Relaxed structures from a DFT study of MoO2(C2H4)Cl adsorbed on Mo(110)

They can include metastable forms and reference structures, such as a clean host or a free molecule. Learned potentials proposed many of the starting structures, and made any amorphous part.

A slab (C2ClH4Mo65O2), relaxed in rev-vdW-DF2 with the first 32 atoms held:
74
Lattice="10.9074 0 0 -3.6358 10.2836 0 0 0 22.5" pbc="T T F"
Mo 0 0 6
Mo 2.727 0 6
Mo 5.454 0 6
Mo 8.181 0 6
Mo -0.909 2.571 6
Mo 1.818 2.571 6
Mo 4.545 2.571 6
Mo 7.272 2.571 6
Mo -1.818 5.142 6
Mo 0.909 5.142 6
Mo 3.636 5.142 6
Mo 6.363 5.142 6
Mo -2.727 7.713 6
Mo 0 7.713 6
Mo 2.727 7.713 6
Mo 5.454 7.713 6
Mo 0.909 1.285 8.226
Mo 3.636 1.285 8.226
Mo 6.363 1.285 8.226
Mo 9.089 1.285 8.226
Mo 0 3.856 8.226
Mo 2.727 3.856 8.226
Mo 5.454 3.856 8.226
Mo 8.181 3.856 8.226
Mo -0.909 6.427 8.226
Mo 1.818 6.427 8.226
Mo 4.545 6.427 8.226
Mo 7.272 6.427 8.226
Mo -1.818 8.998 8.226
Mo 0.909 8.998 8.226
Mo 3.636 8.998 8.226
Mo 6.363 8.998 8.226
Mo -1.788 5.157 10.448
Mo -2.706 7.722 10.441
Mo 2.737 7.694 10.44
Mo 1.796 10.252 10.429
Mo 2.716 0 10.458
Mo 10.904 -0.001 10.468
Mo -0.901 2.573 10.498
Mo 1.833 2.571 10.486
Mo 4.528 2.562 10.453
Mo 7.264 2.579 10.468
Mo 0.927 5.131 10.461
Mo 3.652 5.133 10.478
Mo 6.362 5.153 10.461
Mo 0.01 7.702 10.47
Mo 5.451 7.701 10.472
Mo 4.537 10.276 10.478
Mo 6.295 1.283 12.541
Mo 0.918 8.966 12.539
Mo 0.995 1.218 12.609
Mo 2.706 3.857 12.603
Mo 8.171 3.892 12.611
Mo -0.901 6.384 12.589
Mo 1.817 6.397 12.617
Mo 7.306 6.378 12.636
Mo 4.486 6.518 12.624
Mo -1.792 8.966 12.615
Mo 6.456 8.995 12.572
Mo 3.659 1.318 12.718
Mo -0.049 3.763 12.737
Mo 5.483 3.919 12.743
Mo 3.705 9.031 12.693
Mo 9.223 1.199 12.762
O 7.672 0.439 13.995
O 9.298 2.873 14.077
C 5.825 5.61 14.341
Mo 7.208 2.441 14.497
H 6.791 6.165 14.619
H 4.976 6.248 14.733
C 5.81 4.243 14.93
Cl 4.915 1.244 14.99
H 4.942 4.008 15.559
H 6.772 4.086 15.552

A slab (C2ClH4Mo65O2), relaxed in rev-vdW-DF2 with the first 32 atoms held:
74
Lattice="10.9074 0 0 -3.6358 10.2836 0 0 0 22.5" pbc="T T F"
Mo 0 0 6
Mo 2.727 0 6
Mo 5.454 0 6
Mo 8.181 0 6
Mo -0.909 2.571 6
Mo 1.818 2.571 6
Mo 4.545 2.571 6
Mo 7.272 2.571 6
Mo -1.818 5.142 6
Mo 0.909 5.142 6
Mo 3.636 5.142 6
Mo 6.363 5.142 6
Mo -2.727 7.713 6
Mo 0 7.713 6
Mo 2.727 7.713 6
Mo 5.454 7.713 6
Mo 0.909 1.285 8.226
Mo 3.636 1.285 8.226
Mo 6.363 1.285 8.226
Mo 9.089 1.285 8.226
Mo 0 3.856 8.226
Mo 2.727 3.856 8.226
Mo 5.454 3.856 8.226
Mo 8.181 3.856 8.226
Mo -0.909 6.427 8.226
Mo 1.818 6.427 8.226
Mo 4.545 6.427 8.226
Mo 7.272 6.427 8.226
Mo -1.818 8.998 8.226
Mo 0.909 8.998 8.226
Mo 3.636 8.998 8.226
Mo 6.363 8.998 8.226
Mo 1.771 2.547 10.434
Mo 4.554 2.576 10.45
Mo 2.754 7.734 10.443
Mo 5.46 7.734 10.445
Mo -0.93 10.278 10.446
Mo 7.274 10.261 10.441
Mo 5.461 0.004 10.457
Mo 8.206 0.013 10.459
Mo 7.271 2.577 10.462
Mo 9.994 2.554 10.475
Mo -1.809 5.138 10.486
Mo 0.914 5.122 10.494
Mo 3.631 5.171 10.476
Mo 6.345 5.153 10.475
Mo -2.719 7.701 10.459
Mo 0.016 7.696 10.487
Mo 3.721 1.208 12.582
Mo 6.342 1.321 12.596
Mo 9.093 1.28 12.564
Mo 2.788 3.738 12.589
Mo 8.145 3.864 12.593
Mo 7.226 6.419 12.597
Mo 3.693 8.94 12.605
Mo -1.853 9.027 12.615
Mo 6.354 8.956 12.613
Mo 0.85 9.073 12.61
Mo 0.954 1.283 12.669
Mo 5.475 3.779 12.682
Mo 0.039 3.898 12.731
Mo 4.555 6.323 12.714
Mo -0.983 6.461 12.668
Mo 1.82 6.592 12.791
O 1.374 2.861 13.984
O 4.03 4.74 13.999
C 2.196 8.322 14.319
Mo 1.806 4.979 14.506
H 3.134 8.938 14.57
H 1.359 9.02 14.653
Cl -0.633 5.104 14.92
C 2.189 7.075 15.196
H 3.172 6.953 15.684
H 1.392 7.162 15.956

A slab (C2ClH4Mo65O2), relaxed in rev-vdW-DF2 with the first 32 atoms held:
74
Lattice="10.9074 0 0 -3.6358 10.2836 0 0 0 22.5" pbc="T T F"
Mo 0 0 6
Mo 2.727 0 6
Mo 5.454 0 6
Mo 8.181 0 6
Mo -0.909 2.571 6
Mo 1.818 2.571 6
Mo 4.545 2.571 6
Mo 7.272 2.571 6
Mo -1.818 5.142 6
Mo 0.909 5.142 6
Mo 3.636 5.142 6
Mo 6.363 5.142 6
Mo -2.727 7.713 6
Mo 0 7.713 6
Mo 2.727 7.713 6
Mo 5.454 7.713 6
Mo 0.909 1.285 8.226
Mo 3.636 1.285 8.226
Mo 6.363 1.285 8.226
Mo 9.089 1.285 8.226
Mo 0 3.856 8.226
Mo 2.727 3.856 8.226
Mo 5.454 3.856 8.226
Mo 8.181 3.856 8.226
Mo -0.909 6.427 8.226
Mo 1.818 6.427 8.226
Mo 4.545 6.427 8.226
Mo 7.272 6.427 8.226
Mo -1.818 8.998 8.226
Mo 0.909 8.998 8.226
Mo 3.636 8.998 8.226
Mo 6.363 8.998 8.226
Mo 2.721 0.013 10.449
Mo -0.887 2.593 10.441
Mo 1.849 2.575 10.444
Mo 6.362 5.141 10.447
Mo 2.704 7.68 10.425
Mo 0.001 0.043 10.454
Mo 4.566 2.552 10.472
Mo 7.274 2.559 10.484
Mo 0.905 5.119 10.451
Mo 3.637 5.135 10.473
Mo 9.064 5.153 10.477
Mo -0.008 7.698 10.455
Mo 5.433 7.721 10.477
Mo 8.167 7.715 10.457
Mo 1.844 10.259 10.491
Mo 4.557 10.278 10.493
Mo 3.63 1.291 12.613
Mo 9.098 1.365 12.643
Mo 2.731 3.84 12.617
Mo 5.455 3.844 12.597
Mo 0.022 3.864 12.55
Mo 8.154 3.916 12.6
Mo -0.934 6.437 12.587
Mo 1.835 6.379 12.62
Mo 4.585 6.355 12.568
Mo -1.733 8.96 12.574
Mo 0.815 9.028 12.6
Mo 0.923 1.268 12.672
Mo 7.301 6.448 12.688
Mo 6.439 8.999 12.671
Mo 6.396 1.313 12.754
Mo 3.518 8.839 12.769
O 10.439 0.466 13.985
O 7.755 1.478 14.307
C 1.987 8.051 14.308
Mo 4.862 9.924 14.483
H 1.763 6.975 14.621
H 1.031 8.614 14.603
Cl 6.434 7.799 14.92
C 3.142 8.591 15.125
H 3.646 7.795 15.691
H 2.768 9.379 15.807

A slab (C2ClH4Mo65O2), relaxed in rev-vdW-DF2 with the first 32 atoms held:
74
Lattice="10.9074 0 0 -3.6358 10.2836 0 0 0 22.5" pbc="T T F"
Mo 0 0 6
Mo 2.727 0 6
Mo 5.454 0 6
Mo 8.181 0 6
Mo -0.909 2.571 6
Mo 1.818 2.571 6
Mo 4.545 2.571 6
Mo 7.272 2.571 6
Mo -1.818 5.142 6
Mo 0.909 5.142 6
Mo 3.636 5.142 6
Mo 6.363 5.142 6
Mo -2.727 7.713 6
Mo 0 7.713 6
Mo 2.727 7.713 6
Mo 5.454 7.713 6
Mo 0.909 1.285 8.226
Mo 3.636 1.285 8.226
Mo 6.363 1.285 8.226
Mo 9.089 1.285 8.226
Mo 0 3.856 8.226
Mo 2.727 3.856 8.226
Mo 5.454 3.856 8.226
Mo 8.181 3.856 8.226
Mo -0.909 6.427 8.226
Mo 1.818 6.427 8.226
Mo 4.545 6.427 8.226
Mo 7.272 6.427 8.226
Mo -1.818 8.998 8.226
Mo 0.909 8.998 8.226
Mo 3.636 8.998 8.226
Mo 6.363 8.998 8.226
Mo 4.507 2.521 10.394
Mo -2.712 7.732 10.446
Mo 1.832 10.256 10.439
Mo 8.176 0.017 10.454
Mo 10.902 0.009 10.461
Mo 1.802 2.58 10.465
Mo 7.277 2.562 10.475
Mo 9.986 2.586 10.474
Mo -1.817 5.142 10.492
Mo 0.919 5.129 10.455
Mo 3.619 5.151 10.463
Mo 6.382 5.165 10.476
Mo 0.007 7.699 10.475
Mo 2.744 7.698 10.469
Mo 5.453 7.723 10.48
Mo -0.916 10.274 10.463
Mo 5.384 3.777 12.448
Mo 0.903 1.288 12.598
Mo 3.627 1.262 12.559
Mo 9.155 1.266 12.589
Mo -0.003 3.871 12.617
Mo -0.843 6.429 12.589
Mo 1.858 6.46 12.641
Mo -1.833 8.992 12.594
Mo 6.392 8.986 12.598
Mo 0.862 9.062 12.585
Mo 3.598 9.05 12.625
Mo 6.41 1.272 12.679
Mo 2.7 3.866 12.723
Mo 7.269 6.487 12.674
Mo 8.238 3.869 12.82
Mo 4.567 6.47 12.798
O 6.633 2.877 13.931
O 7.668 5.24 14.3
C 3.332 7.406 14.394
Mo 5.724 4.902 14.489
H 3.308 8.518 14.648
H 2.326 7.028 14.741
Cl 3.576 3.587 15.088
C 4.472 6.72 15.144
H 5.16 7.457 15.58
H 4.042 6.076 15.931

A slab (C2ClH4Mo65O2), relaxed in rev-vdW-DF2 with the first 32 atoms held:
74
Lattice="10.9074 0 0 -3.6358 10.2836 0 0 0 22.5" pbc="T T F"
Mo 0 0 6
Mo 2.727 0 6
Mo 5.454 0 6
Mo 8.181 0 6
Mo -0.909 2.571 6
Mo 1.818 2.571 6
Mo 4.545 2.571 6
Mo 7.272 2.571 6
Mo -1.818 5.142 6
Mo 0.909 5.142 6
Mo 3.636 5.142 6
Mo 6.363 5.142 6
Mo -2.727 7.713 6
Mo 0 7.713 6
Mo 2.727 7.713 6
Mo 5.454 7.713 6
Mo 0.909 1.285 8.226
Mo 3.636 1.285 8.226
Mo 6.363 1.285 8.226
Mo 9.089 1.285 8.226
Mo 0 3.856 8.226
Mo 2.727 3.856 8.226
Mo 5.454 3.856 8.226
Mo 8.181 3.856 8.226
Mo -0.909 6.427 8.226
Mo 1.818 6.427 8.226
Mo 4.545 6.427 8.226
Mo 7.272 6.427 8.226
Mo -1.818 8.998 8.226
Mo 0.909 8.998 8.226
Mo 3.636 8.998 8.226
Mo 6.363 8.998 8.226
Mo 1.796 2.542 10.42
Mo 9.975 2.579 10.444
Mo -2.722 7.731 10.441
Mo 5.471 7.742 10.447
Mo 8.179 0.02 10.454
Mo 10.905 0.001 10.464
Mo 4.536 2.552 10.462
Mo 7.246 2.589 10.496
Mo 0.893 5.131 10.457
Mo 3.648 5.135 10.493
Mo 9.081 5.146 10.475
Mo 6.352 5.154 10.491
Mo 0.012 7.705 10.473
Mo 2.735 7.715 10.468
Mo -0.892 10.26 10.453
Mo 1.823 10.282 10.47
Mo 0.884 1.272 12.527
Mo 2.667 3.77 12.518
Mo 6.45 1.241 12.596
Mo 9.113 1.299 12.626
Mo 8.271 3.834 12.626
Mo 7.233 6.443 12.647
Mo -0.934 6.501 12.565
Mo -1.817 9.011 12.614
Mo 0.865 9.045 12.606
Mo 6.355 8.996 12.582
Mo 3.688 1.292 12.678
Mo 0.004 3.916 12.692
Mo 1.788 6.418 12.735
Mo 4.565 6.488 12.655
Mo 3.605 8.981 12.651
Mo 5.471 3.895 12.926
O 3.854 2.896 14.007
O 1.537 4.734 14.03
C 7.112 4.861 14.371
Mo 3.607 4.967 14.488
H 7.37 5.955 14.623
H 8.005 4.258 14.728
Cl 3.144 7.402 14.885
C 5.856 4.441 15.04
H 5.392 5.302 15.609
H 5.914 3.542 15.667
